Relaxed surfaces of TeSc4O4Ge2 (C2/c)

Miller indices refer to the conventional cell with roughly a = 25.9 Å, b = 3.8 Å, c = 7.3 Å, beta = 98.2°. A slab's termination, or an adsorbate's site, needn't be the most stable one. Unless it was free, the lattice is the bulk crystal's, which may come from another functional.

A (100) slab (4 Ge, 8 O, 8 Sc and 2 Te atoms), relaxed in r2SCAN with the first 8 atoms held:
22
Lattice="3.768 0 0 0 7.3456 0 0 0 25.2728" pbc="T T F"
Te 3.232 1.837 11.408
Te 0.536 5.51 11.408
Sc 1.884 0.001 13.453
Sc 1.884 3.674 13.453
O 0 0.001 14.383
O 0 3.674 14.383
O 1.864 1.837 14.454
O 1.904 5.51 14.454
Sc 3.755 1.837 7.575
Sc 0.013 5.51 7.575
O 1.859 1.837 8.357
O 1.909 5.51 8.357
O 0 0.001 8.459
O 0 3.673 8.459
Sc 1.884 0.001 9.429
Sc 1.884 3.673 9.429
Sc 3.756 1.837 15.39
Sc 0.012 5.51 15.39
Ge 3.767 0 17.803
Ge 0.001 3.673 17.803
Ge 1.843 1.837 18.012
Ge 1.925 5.509 18.012
